Relaxed point defects in LiCu3P4Y8O8 (P63mc)

Each is one defect in a periodic cell, named by the atoms that it adds and removes. Nearby atoms may have rearranged, and its site needn't be the most stable one. Unless it was free, the lattice is the bulk crystal's, which may come from another functional.

Li in place of one Y atom (Cu18Li7O48P24Y47, charge -2), relaxed in r2SCAN:
144
Lattice="11.6319 6.7157 0 0 13.4314 0 0 0 14.099" pbc="T T T"
O 0.004 4.473 0.819
O 3.877 4.475 0.836
O 1.962 7.845 0.819
O 5.822 7.828 0.83
O 9.695 7.811 0.819
O 0.007 11.188 0.83
O 7.759 11.176 0.81
O 1.942 14.551 0.836
O 5.8 14.558 0.826
O 9.709 14.557 0.81
O 3.884 11.198 0.978
O 7.756 17.899 0.979
Y 3.867 2.246 1.427
Y 1.884 5.582 1.438
Y 5.78 5.61 1.412
Y 3.888 8.916 1.405
Y 7.78 8.974 1.436
Y 11.618 9.007 1.438
Y 1.906 12.335 1.412
Y 5.9 12.325 1.424
Y 7.782 15.589 1.425
Y 11.631 15.636 1.437
Y 9.733 19.04 1.406
Y 9.724 12.294 1.473
Li 3.895 11.202 3.148
Li 7.755 17.889 3.148
P 0.043 6.735 3.434
P 9.697 10.026 3.431
Cu 1.934 1.142 3.518
P 1.89 3.385 3.492
Cu 3.854 4.468 3.519
P 3.896 6.716 3.523
Cu 1.963 7.85 3.525
Cu 5.833 7.843 3.533
Cu 9.692 7.806 3.526
P 5.846 10.08 3.533
Cu 0.002 11.172 3.533
P 0.01 13.414 3.526
P 7.757 13.43 3.474
Cu 5.814 14.551 3.528
P 9.703 16.762 3.535
P 5.799 3.356 3.553
P 7.756 6.701 3.552
P 1.952 10.08 3.552
P 3.87 13.447 3.552
Cu 7.817 11.205 3.67
Cu 9.713 14.492 3.662
Li 11.441 11.302 4.198
Y 0.012 2.195 5.629
Y 1.982 5.609 5.629
Y 5.849 5.582 5.602
Y 3.895 8.99 5.601
Y 7.765 8.969 5.65
Y 1.967 12.289 5.603
Y 5.801 12.296 5.613
Y 3.879 15.669 5.64
Y 7.759 15.69 5.613
Y 11.625 15.651 5.649
Y 9.671 18.996 5.601
Li 9.427 12.49 5.957
O 0.183 4.372 6.114
O 3.894 4.46 6.225
O 7.755 4.476 6.198
O 5.839 7.841 6.216
O 9.678 7.821 6.216
O 1.945 7.855 6.216
O 7.615 11.118 6.218
O 0.004 11.167 6.216
O 3.878 11.193 6.198
O 1.963 14.544 6.224
O 5.791 14.564 6.214
O 9.688 14.704 6.219
O 1.955 5.617 7.89
O 5.825 5.595 7.883
O 11.623 8.927 7.889
O 3.889 8.964 7.88
O 1.943 12.304 7.883
O 5.787 12.336 7.9
O 9.686 12.319 7.901
O 7.719 15.684 7.9
O 9.691 19.013 7.88
O 3.873 2.241 8.023
O 7.765 8.931 8.034
O 0.024 8.955 8.035
Y 7.758 11.23 8.41
Y 11.608 11.205 8.359
Y 9.661 14.53 8.413
Y 3.885 4.51 8.469
Y 1.98 7.83 8.461
Y 5.79 7.818 8.456
Y 9.718 7.802 8.461
Y 0.001 11.224 8.457
Y 3.881 11.196 8.477
Y 1.915 14.527 8.468
Y 5.836 14.538 8.461
Y 7.753 17.903 8.478
Li -0.001 8.949 10.231
Li 7.758 8.958 10.234
Li 3.877 2.238 10.275
Cu 9.698 12.309 10.51
Cu -0.001 2.241 10.558
P 1.928 3.363 10.576
P 5.821 3.365 10.604
Cu 1.936 5.596 10.558
Cu 5.821 5.595 10.603
P 0 6.707 10.587
P 3.88 6.717 10.562
P 7.755 6.705 10.6
Cu 3.882 8.958 10.603
P 1.947 10.077 10.6
P 5.811 10.079 10.592
P 9.7 10.077 10.586
Cu 1.942 12.307 10.602
Cu 5.817 12.312 10.584
P -0.001 13.427 10.562
P 3.873 13.422 10.604
P 7.753 13.432 10.564
Cu 7.755 15.67 10.585
P 9.686 16.79 10.592
Cu 9.693 19.022 10.603
Y 1.943 1.135 12.676
Y 3.865 4.465 12.677
Y 1.922 7.834 12.669
Y 9.685 7.85 12.67
Y 5.852 7.853 12.67
Y 0.002 11.151 12.669
Y 3.891 11.2 12.719
Y 7.778 11.177 12.665
Y 11.617 11.2 12.663
Y 9.719 14.538 12.664
Y 5.793 14.564 12.673
Y 7.755 17.892 12.719
O 3.863 2.246 13.234
O 0.01 8.946 13.237
O 7.765 8.949 13.236
O -0.001 2.237 13.252
O 1.939 5.596 13.252
O 5.833 5.588 13.263
O 3.896 8.977 13.255
O 1.953 12.3 13.263
O 5.811 12.312 13.267
O 9.694 12.311 13.266
O 7.752 15.674 13.268
O 9.683 19 13.256

Y in place of one O atom (Cu18Li6O47P24Y49, charge +1, atomic moments summing to 1.8 μB), loosely relaxed in r2SCAN:
144
Lattice="11.6319 6.7157 0 0 13.4314 0 0 0 14.099" pbc="T T T"
Y -0.001 6.668 0.136
O 4.011 4.408 0.819
O 1.977 7.835 0.823
O 5.833 7.823 0.849
O 9.66 7.815 0.84
O 7.622 11.124 0.823
O 0.002 11.27 0.828
O 1.972 14.528 0.838
O 5.799 14.539 0.85
O 9.654 14.547 0.822
O 3.862 11.193 1.001
O 7.771 17.908 1.001
Y 0.001 2.081 1.437
Y 5.836 5.61 1.416
Y 9.722 5.632 1.419
Y 3.883 8.904 1.415
Y 7.74 8.931 1.435
Y 1.914 12.347 1.418
Y 5.797 12.326 1.416
Y 3.892 15.648 1.436
Y 7.752 15.62 1.413
Y 2.268 5.557 1.564
Y 0.001 9.162 1.588
Y 9.365 12.271 1.567
Li -0.001 4.477 3.111
Li 3.866 11.186 3.176
Li 7.765 17.902 3.172
P 0.001 6.721 3.388
P 0.001 0.016 3.529
P 1.952 3.359 3.532
P 9.68 10.075 3.535
Cu 1.948 1.128 3.579
P 3.907 6.71 3.553
P 7.765 6.715 3.576
Cu 1.94 7.83 3.564
Cu 5.831 7.826 3.56
Cu 9.684 7.847 3.578
P 1.932 10.072 3.582
P 5.796 10.053 3.585
Cu 0.001 11.225 3.648
P 3.873 13.431 3.576
P 7.728 13.426 3.554
Cu 5.801 14.545 3.556
Cu 9.689 14.545 3.569
P 5.837 16.77 3.585
P 9.702 16.79 3.579
Cu 3.916 4.449 3.667
Cu 7.712 11.165 3.664
Y 0 2.269 5.612
Y 1.917 5.576 5.615
Y 5.858 5.579 5.634
Y 9.66 5.584 5.633
Y 3.883 8.977 5.63
Y 1.973 12.298 5.633
Y 5.776 12.296 5.635
Y 9.716 12.289 5.613
Y 7.748 15.693 5.631
Y 7.748 8.939 5.676
Y -0.001 8.956 5.674
Y 3.884 15.654 5.676
O 0.001 4.493 6.181
O 3.87 4.459 6.206
O 1.904 7.825 6.205
O 5.829 7.834 6.232
O 9.684 7.839 6.216
O 0 11.171 6.214
O 3.874 11.185 6.217
O 7.76 11.175 6.208
O 9.724 14.542 6.205
O 1.948 14.553 6.216
O 5.804 14.551 6.234
O 7.76 17.9 6.217
O -0.001 2.25 7.885
O 1.933 5.59 7.891
O 5.814 5.584 7.891
O 3.866 8.943 7.896
O 1.939 12.3 7.89
O 5.815 12.301 7.893
O 9.699 12.305 7.89
O 7.763 15.659 7.898
O 9.691 19.019 7.89
O 7.754 8.948 8.026
O 3.874 15.665 8.026
O 11.63 15.661 8.038
Y -0.001 4.477 8.465
Y 3.88 4.505 8.458
Y 7.752 4.478 8.488
Y 1.967 7.807 8.456
Y 5.789 7.804 8.465
Y 9.719 7.804 8.455
Y 3.88 11.193 8.487
Y 7.75 11.221 8.459
Y 1.91 14.518 8.455
Y 5.839 14.521 8.468
Y 9.661 14.521 8.455
Y 11.63 17.945 8.463
Li -0.001 8.943 10.233
Li 7.757 8.943 10.226
Li 3.874 15.658 10.229
Cu -0.001 2.202 10.492
Cu 3.903 8.961 10.53
Cu 7.728 15.677 10.529
P 1.934 3.345 10.582
P 5.802 3.365 10.589
Cu 1.94 5.591 10.58
Cu 5.817 5.593 10.609
P 3.88 6.712 10.577
P 7.754 6.699 10.586
P 1.952 10.069 10.607
P 5.826 10.08 10.588
P 9.695 10.061 10.58
Cu 1.939 12.295 10.603
Cu 5.816 12.311 10.607
Cu 9.692 12.304 10.582
P 3.871 13.414 10.585
P 7.749 13.427 10.576
P 9.677 16.786 10.607
Cu 9.692 19.015 10.602
P 11.631 20.123 10.554
P 11.629 13.418 10.655
Y -0.001 4.273 12.512
Y 2.074 7.932 12.581
Y 9.558 14.647 12.58
Y 3.865 4.444 12.674
Y 7.746 4.489 12.707
Y 5.862 7.846 12.668
Y 9.665 7.823 12.67
Y 3.887 11.206 12.706
Y 7.767 11.161 12.675
Y 1.964 14.537 12.668
Y 5.768 14.562 12.669
Y 11.631 17.849 12.679
O 7.766 8.94 13.236
O 3.865 15.655 13.235
O 0 2.184 13.299
O 5.85 5.599 13.26
O 0 8.896 13.306
O 3.956 9.008 13.275
O 1.959 12.294 13.261
O 5.784 12.315 13.262
O 7.674 15.723 13.276
O 9.673 19.013 13.263
O 1.879 5.528 13.356
O 9.751 12.241 13.355

Y in place of one O atom (Cu18Li6O47P24Y49, charge +3), relaxed in r2SCAN:
144
Lattice="11.6319 6.7157 0 0 13.4314 0 0 0 14.099" pbc="T T T"
Y 11.631 13.424 0.349
O 3.996 4.411 0.796
O 1.937 7.814 0.81
O 5.82 7.817 0.839
O 9.66 7.827 0.836
O 7.641 11.129 0.798
O 0 11.285 0.822
O 1.972 14.539 0.835
O 5.814 14.533 0.838
O 9.698 14.532 0.811
O 3.857 11.186 0.988
O 7.776 17.9 0.988
Y 0.002 2.098 1.434
Y 5.845 5.602 1.407
Y 9.709 5.654 1.411
Y 3.879 8.9 1.406
Y 7.728 8.921 1.429
Y 5.79 12.317 1.405
Y 1.925 12.367 1.413
Y 3.905 15.635 1.429
Y 7.755 15.617 1.402
Y 2.303 5.481 1.609
Y 9.334 12.198 1.617
Y 11.628 15.995 1.643
Li 0.001 4.47 3.159
Li 3.862 11.181 3.186
Li 7.772 17.897 3.184
P -0.001 6.729 3.313
P 0.001 0.03 3.53
P 1.965 3.358 3.531
P 3.905 6.702 3.539
P 9.669 10.074 3.536
P 7.729 13.418 3.541
Cu 1.952 1.133 3.581
P 7.766 6.714 3.569
Cu 1.938 7.819 3.556
Cu 5.826 7.815 3.559
Cu 9.681 7.852 3.58
P 5.786 10.042 3.575
P 1.922 10.065 3.566
P 3.871 13.429 3.569
Cu 5.805 14.533 3.555
Cu 9.69 14.537 3.565
P 5.849 16.756 3.573
P 9.714 16.785 3.567
Cu 3.938 4.438 3.693
Cu 0.002 11.25 3.699
Cu 7.693 11.154 3.692
Y -0.001 2.265 5.624
Y 1.932 5.568 5.625
Y 5.867 5.576 5.64
Y 9.655 5.597 5.641
Y 3.885 8.973 5.638
Y 1.978 12.312 5.641
Y 5.766 12.293 5.641
Y 9.701 12.282 5.625
Y 7.745 15.688 5.641
Y 7.742 8.932 5.682
Y 0 8.963 5.684
Y 3.891 15.647 5.683
O 1.949 1.128 6.22
O 0.001 4.506 6.165
O 3.878 4.457 6.194
O 1.897 7.817 6.189
O 5.824 7.83 6.232
O 9.684 7.844 6.219
O 0 11.18 6.196
O 3.868 11.179 6.214
O 7.753 11.175 6.197
O 5.809 14.546 6.234
O 9.731 14.534 6.191
O 7.765 17.894 6.215
O 1.946 5.584 7.891
O 5.817 5.582 7.894
O 3.86 8.935 7.906
O 11.631 8.976 7.896
O 1.938 12.304 7.892
O 5.813 12.299 7.896
O 9.685 12.299 7.892
O 7.769 15.653 7.909
O 9.692 19.021 7.891
O 7.752 8.95 8.031
O 3.878 15.666 8.031
O 11.63 15.678 8.032
Y 1.959 7.801 8.447
Y 9.669 14.516 8.447
Y 0 4.486 8.459
Y 3.889 4.501 8.454
Y 7.752 4.479 8.488
Y 5.791 7.802 8.467
Y 9.717 7.805 8.459
Y -0.001 11.244 8.455
Y 3.878 11.194 8.488
Y 7.741 11.215 8.456
Y 1.911 14.52 8.459
Y 5.837 14.518 8.469
Li 7.755 8.942 10.215
Li 3.875 15.658 10.215
Li 11.631 15.669 10.189
Cu 11.629 8.925 10.484
Cu 3.898 8.96 10.518
Cu 7.73 15.676 10.519
P 1.935 3.351 10.596
P 5.805 3.365 10.595
Cu 1.937 5.592 10.571
Cu 5.816 5.594 10.602
P 3.875 6.708 10.599
P 7.755 6.698 10.583
P 1.945 10.073 10.62
P 5.821 10.078 10.592
P 9.691 10.069 10.598
Cu 1.939 12.298 10.597
Cu 5.816 12.31 10.601
Cu 9.696 12.308 10.571
P 3.871 13.414 10.582
P 7.752 13.424 10.601
P 11.63 13.426 10.605
P 9.681 16.788 10.621
Cu 9.693 19.016 10.596
P 11.63 20.128 10.557
Y 0 4.286 12.504
Y 2.06 7.946 12.536
Y 9.57 14.662 12.535
Y 3.886 4.426 12.647
Y 7.746 11.144 12.649
Y 7.748 4.488 12.7
Y 5.855 7.843 12.661
Y 9.665 7.828 12.665
Y 3.882 11.203 12.701
Y 1.964 14.542 12.665
Y 5.774 14.558 12.66
Y 11.631 17.873 12.661
O 7.759 8.941 13.232
O 3.872 15.655 13.232
O 0.001 2.211 13.297
O 5.846 5.592 13.254
O 0 8.839 13.332
O 3.914 8.986 13.268
O 1.954 12.297 13.258
O 5.786 12.306 13.255
O 7.717 15.701 13.267
O 9.677 19.015 13.259
O 1.741 5.573 13.408
O 9.893 12.29 13.407

Y in place of one O atom (Cu18Li6O47P24Y49, charge +5), loosely relaxed in r2SCAN:
144
Lattice="11.6319 6.7157 0 0 13.4314 0 0 0 14.099" pbc="T T T"
O 2.03 7.67 0.611
O 9.612 14.401 0.619
O 4.03 4.433 0.831
O 5.819 7.831 0.842
O 7.603 11.149 0.835
O 5.816 14.546 0.843
O 11.63 18.02 0.838
O 9.668 7.8 0.861
O 1.964 14.512 0.86
O 3.864 11.188 0.998
O 7.766 17.906 0.998
Y 5.852 5.614 1.412
Y 9.693 5.631 1.418
Y 3.888 8.895 1.374
Y 7.738 8.931 1.442
Y 1.938 12.343 1.418
Y 5.779 12.328 1.414
Y 3.896 15.646 1.441
Y 7.745 15.614 1.376
Y 0.002 2.048 1.491
Y 11.624 15.95 1.599
Y 2.292 5.515 1.656
Y 9.341 12.233 1.661
P 0.001 6.679 3.04
Li 3.862 11.164 3.187
Li 7.767 17.884 3.186
P 1.937 3.357 3.442
P 9.696 10.077 3.446
P 0.001 0.015 3.542
Cu 1.899 7.784 3.544
P 1.911 10.027 3.537
Cu 5.803 14.537 3.55
P 9.72 16.745 3.537
Cu 1.956 1.131 3.584
P 3.906 6.715 3.565
P 7.766 6.711 3.583
Cu 5.829 7.818 3.553
Cu 9.678 7.853 3.584
P 5.797 10.042 3.594
P 3.872 13.422 3.58
P 7.729 13.431 3.568
Cu 9.732 14.5 3.555
P 5.836 16.759 3.592
Cu 3.922 4.436 3.689
Cu -0.001 11.231 3.659
Cu 7.706 11.151 3.688
Li 0.002 4.518 3.851
Y 0.001 2.213 5.632
Y 5.865 5.575 5.632
Y 9.649 5.593 5.627
Y 3.9 8.981 5.624
Y 1.983 12.308 5.627
Y 5.767 12.291 5.632
Y 7.732 15.697 5.626
Y 2.001 5.601 5.67
Y 7.724 8.925 5.673
Y 0.001 8.99 5.694
Y 9.63 12.314 5.667
Y 3.909 15.64 5.673
O 0.002 4.54 6.021
O 1.944 1.138 6.2
O 3.855 4.453 6.212
O 1.893 7.828 6.176
O 5.821 7.83 6.229
O 9.69 7.855 6.2
O 0 11.163 6.202
O 3.866 11.179 6.206
O 7.776 11.17 6.213
O 5.811 14.547 6.229
O 9.739 14.545 6.175
O 7.765 17.896 6.207
O 0.002 2.288 7.882
O 1.908 5.615 7.918
O 5.802 5.589 7.89
O 9.689 5.606 7.875
O 3.869 8.942 7.912
O 1.938 12.319 7.875
O 5.83 12.306 7.892
O 9.724 12.334 7.918
O 7.761 15.657 7.914
O 7.744 8.947 8.01
O 3.885 15.663 8.011
O 0 8.917 8.071
Y 1.994 7.835 8.439
Y 9.693 7.812 8.441
Y 11.629 11.192 8.434
Y 1.937 14.524 8.439
Y 9.641 14.551 8.436
Y 3.885 4.494 8.476
Y 7.738 4.508 8.471
Y 5.807 7.805 8.456
Y 3.892 11.223 8.472
Y 7.747 11.208 8.477
Y 5.821 14.521 8.457
Y 11.629 17.976 8.454
Li 7.754 8.946 10.245
Li 3.874 15.659 10.24
Li 11.631 15.657 10.184
Cu 0 2.2 10.369
Cu 3.935 9.003 10.443
Cu 7.7 15.719 10.436
P 1.942 3.369 10.534
P 9.687 10.085 10.528
P -0.001 13.424 10.546
P 5.78 3.392 10.593
Cu 1.92 5.623 10.635
Cu 5.786 5.62 10.609
Cu 9.685 5.618 10.573
P 3.854 6.74 10.633
P 7.74 6.71 10.575
P 1.953 10.116 10.567
P 5.848 10.113 10.59
Cu 1.943 12.327 10.573
Cu 5.846 12.342 10.607
Cu 9.713 12.337 10.639
P 3.884 13.423 10.576
P 7.776 13.456 10.637
P 9.676 16.836 10.568
P 11.63 13.441 10.937
Y 2.136 8.153 12.441
Y 11.627 10.815 12.413
Y 9.496 14.88 12.443
Y 3.876 4.399 12.704
Y 7.71 4.542 12.689
Y 9.666 7.805 12.685
Y 5.855 7.865 12.661
Y 7.76 11.116 12.707
Y 3.922 11.26 12.689
Y 1.967 14.515 12.684
Y 5.773 14.579 12.661
Y 11.628 17.929 12.679
O 3.855 2.227 13.243
O 7.775 8.942 13.241
O 0.002 2.122 13.345
O 5.826 5.615 13.251
O 9.665 5.585 13.257
O 0.003 8.963 13.348
O 3.974 9.076 13.253
O 1.962 12.294 13.256
O 5.808 12.33 13.254
O 7.656 15.79 13.257
O 1.508 5.061 13.727
O 10.111 11.782 13.723
Y 11.631 13.434 14.043

Y in place of one O atom (Cu18Li6O47P24Y49, charge -1, atomic moments summing to 1.3 μB), loosely relaxed in r2SCAN:
144
Lattice="11.6319 6.7157 0 0 13.4314 0 0 0 14.099" pbc="T T T"
Y 0 6.685 0.109
O 4.016 4.339 0.821
O 9.674 7.803 0.837
O 7.615 11.052 0.821
O 0.002 11.265 0.828
O 1.957 14.514 0.832
O 1.877 7.876 0.856
O 5.907 7.856 0.86
O 5.726 14.57 0.858
O 9.756 14.58 0.851
O 7.774 4.493 1.014
O 3.853 11.198 1.014
Y 0.003 2.069 1.438
Y 5.786 5.639 1.385
Y 9.722 5.625 1.419
Y 3.891 8.835 1.399
Y 7.771 8.922 1.426
Y 1.912 12.337 1.42
Y 5.844 12.353 1.391
Y 3.859 15.643 1.424
Y 7.745 15.554 1.401
Y 2.332 5.618 1.519
Y 9.299 12.327 1.52
Y 0.003 9.171 1.598
Li -0.001 4.511 2.995
Li 3.884 11.176 3.096
Li 7.746 17.895 3.09
P 0.002 0.016 3.534
P 1.937 3.37 3.535
P 0.003 6.727 3.465
P 9.696 10.088 3.538
Cu 1.948 1.132 3.586
P 3.915 6.719 3.579
P 7.772 6.706 3.594
Cu 1.947 7.841 3.564
Cu 5.844 7.829 3.56
Cu 9.685 7.853 3.585
P 1.941 10.084 3.602
P 5.802 10.057 3.612
Cu 7.722 11.168 3.646
P 3.869 13.42 3.589
P 7.721 13.432 3.573
Cu 5.79 14.549 3.554
Cu 9.684 14.554 3.566
P 5.832 16.774 3.609
P 9.69 16.8 3.592
Cu 3.906 4.453 3.653
Cu -0.001 11.224 3.659
Y 0.001 2.283 5.606
Y 1.91 5.581 5.608
Y 5.857 5.577 5.63
Y 9.652 5.58 5.631
Y 3.889 8.979 5.632
Y 1.982 12.293 5.632
Y 5.779 12.294 5.632
Y 9.723 12.293 5.606
Y 7.743 15.694 5.633
Y 7.75 8.943 5.669
Y 0.001 8.95 5.671
Y 3.882 15.658 5.67
O 0.001 4.491 6.198
O 3.867 4.456 6.213
O 1.909 7.832 6.219
O 5.835 7.835 6.24
O 9.687 7.839 6.216
O 3.878 11.185 6.232
O 7.762 11.173 6.216
O 9.72 14.549 6.217
O 1.946 14.552 6.216
O 5.799 14.553 6.241
O 7.757 17.898 6.233
O 11.63 17.889 6.218
O -0.001 2.247 7.88
O 1.935 5.593 7.889
O 5.81 5.585 7.89
O 3.872 8.94 7.898
O 1.939 12.298 7.889
O 5.819 12.304 7.892
O 9.696 12.307 7.886
O 7.76 15.655 7.903
O 9.692 19.015 7.889
O 7.759 8.949 8.018
O 3.87 15.664 8.018
O 11.629 15.662 8.032
Y -0.001 4.481 8.47
Y 3.88 4.5 8.461
Y 7.746 4.476 8.495
Y 1.964 7.808 8.463
Y 5.797 7.805 8.47
Y 9.715 7.805 8.454
Y 3.883 11.19 8.495
Y 7.75 11.216 8.461
Y 1.912 14.519 8.454
Y 5.831 14.524 8.472
Y 9.665 14.52 8.461
Y 11.63 17.938 8.464
Li 0 8.932 10.288
Li 7.755 8.941 10.283
Li 3.875 15.659 10.287
Cu -0.001 2.198 10.482
Cu 3.908 8.958 10.531
Cu 7.727 15.672 10.532
P 11.63 20.119 10.541
P 1.93 3.345 10.566
P 5.805 3.363 10.573
Cu 1.942 5.59 10.581
Cu 5.82 5.589 10.62
P 3.884 6.708 10.58
P 7.758 6.692 10.567
P 1.957 10.061 10.598
P 5.825 10.082 10.572
P 9.697 10.058 10.564
Cu 1.935 12.288 10.599
Cu 5.808 12.311 10.618
Cu 9.686 12.299 10.589
P 3.864 13.41 10.57
P 7.743 13.423 10.584
P 11.625 13.407 10.625
P 9.677 16.777 10.603
Cu 9.695 19.007 10.598
Y -0.001 4.255 12.511
Y 2.14 7.911 12.609
Y 9.502 14.616 12.602
Y 3.861 4.491 12.697
Y 7.762 4.493 12.726
Y 5.842 7.832 12.697
Y 9.666 7.813 12.665
Y 0.002 11.103 12.679
Y 3.869 11.209 12.725
Y 7.76 11.207 12.691
Y 1.958 14.536 12.663
Y 5.793 14.555 12.695
O 5.896 5.581 13.243
O 7.787 8.927 13.206
O 5.733 12.297 13.249
O 3.845 15.646 13.203
O 1.807 5.545 13.34
O 0.011 8.878 13.28
O 11.624 8.88 13.296
O 3.976 9.058 13.276
O 1.944 12.294 13.258
O 7.657 15.773 13.282
O 9.694 19.01 13.259
O 9.819 12.237 13.35

Y in place of one O atom (Cu18Li6O47P24Y49, charge -3), loosely relaxed in r2SCAN:
144
Lattice="11.6319 6.7157 0 0 13.4314 0 0 0 14.099" pbc="T T T"
Y 0.008 6.693 0.082
O 4.026 4.313 0.82
O 9.683 7.806 0.837
O 7.608 11.022 0.822
O 1.946 14.516 0.842
O 11.595 18.027 0.83
O 1.816 7.809 0.897
O 5.934 7.856 0.878
O 5.689 14.585 0.872
O 9.799 14.577 0.89
O 7.769 4.502 1.019
O 3.88 11.23 1.026
Y 0.004 2.067 1.44
Y 9.708 5.622 1.41
Y 5.763 5.652 1.374
Y 3.867 8.83 1.386
Y 7.782 8.919 1.417
Y 1.909 12.306 1.4
Y 5.879 12.38 1.364
Y 7.744 15.513 1.388
Y 3.841 15.639 1.419
Y 2.359 5.632 1.501
Y 9.267 12.354 1.489
Y 0.04 9.201 1.578
Li 11.63 11.247 2.951
Li 3.906 11.188 3.061
Li 7.74 17.89 3.06
P 0.002 0.016 3.547
P 1.931 3.374 3.545
P 0.004 6.729 3.525
Cu 5.845 7.833 3.542
P 9.704 10.092 3.542
Cu 9.689 14.563 3.528
Cu 1.946 1.133 3.584
Cu 3.904 4.451 3.647
P 3.918 6.72 3.591
P 7.771 6.703 3.605
Cu 1.951 7.845 3.553
Cu 9.684 7.854 3.588
P 1.955 10.09 3.585
P 5.808 10.059 3.626
Cu 7.73 11.171 3.639
P 3.866 13.422 3.61
P 7.722 13.437 3.59
Cu 5.786 14.551 3.554
P 5.832 16.775 3.62
P 9.695 16.806 3.59
Cu 0.006 11.224 3.663
Y 0.002 2.288 5.607
Y 1.908 5.586 5.602
Y 5.856 5.579 5.628
Y 9.651 5.576 5.626
Y 3.893 8.977 5.63
Y 1.987 12.293 5.627
Y 5.78 12.297 5.626
Y 9.727 12.303 5.6
Y 7.746 15.69 5.63
Y 0 8.942 5.669
Y 7.751 8.944 5.668
Y 3.881 15.661 5.672
O 1.944 1.121 6.223
O 0.001 4.487 6.204
O 3.871 4.455 6.22
O 1.913 7.839 6.228
O 5.837 7.838 6.246
O 9.689 7.837 6.218
O 0.002 11.169 6.215
O 3.876 11.182 6.233
O 7.762 11.17 6.219
O 5.796 14.557 6.246
O 9.719 14.557 6.232
O 7.758 17.897 6.233
O 1.936 5.594 7.879
O 5.815 5.585 7.886
O 3.874 8.941 7.891
O 11.63 8.962 7.883
O 1.936 12.297 7.882
O 5.815 12.304 7.881
O 9.695 12.306 7.879
O 7.756 15.658 7.897
O 9.696 19.011 7.88
O 3.867 2.237 8.018
O -0.001 8.947 8.035
O 7.766 8.949 8.014
Y 0.002 4.491 8.471
Y 3.88 4.505 8.467
Y 7.749 4.475 8.497
Y 1.967 7.807 8.469
Y 5.799 7.808 8.476
Y 9.712 7.798 8.456
Y 0.001 11.218 8.465
Y 3.883 11.187 8.497
Y 7.744 11.219 8.462
Y 1.916 14.517 8.457
Y 5.83 14.521 8.478
Y 9.661 14.518 8.47
Li 7.754 8.942 10.308
Li 11.63 15.638 10.302
Li 3.877 15.661 10.313
Cu -0.001 2.197 10.466
Cu 3.904 8.955 10.543
P 5.819 10.08 10.543
P 3.859 13.409 10.55
Cu 7.725 15.67 10.538
P 11.63 20.119 10.52
P 1.929 3.347 10.562
P 5.807 3.366 10.562
Cu 1.946 5.595 10.618
Cu 5.827 5.592 10.623
P 3.886 6.709 10.569
P 7.767 6.689 10.552
P 1.954 10.06 10.601
P 9.697 10.058 10.56
Cu 1.931 12.287 10.606
Cu 5.797 12.305 10.632
Cu 9.68 12.3 10.598
P 7.734 13.419 10.564
P 11.625 13.395 10.594
P 9.676 16.77 10.597
Cu 9.705 18.999 10.62
Y 11.63 10.944 12.5
Y 2.164 7.941 12.637
Y 9.449 14.595 12.63
Y 3.865 4.532 12.706
Y 7.776 4.495 12.733
Y 5.827 7.819 12.714
Y 9.663 7.814 12.664
Y 0.034 11.059 12.686
Y 7.751 11.253 12.706
Y 1.967 14.541 12.667
Y 5.817 14.534 12.717
Y 3.826 11.196 12.753
O 5.919 5.572 13.235
O 9.687 5.597 13.248
O 7.793 8.92 13.195
O 1.923 12.347 13.246
O 5.698 12.281 13.226
O 3.842 15.645 13.193
O 1.759 5.515 13.35
O 11.629 8.866 13.29
O 4.058 9.073 13.282
O 9.87 12.225 13.338
O 11.601 15.515 13.282
O 7.634 15.806 13.288
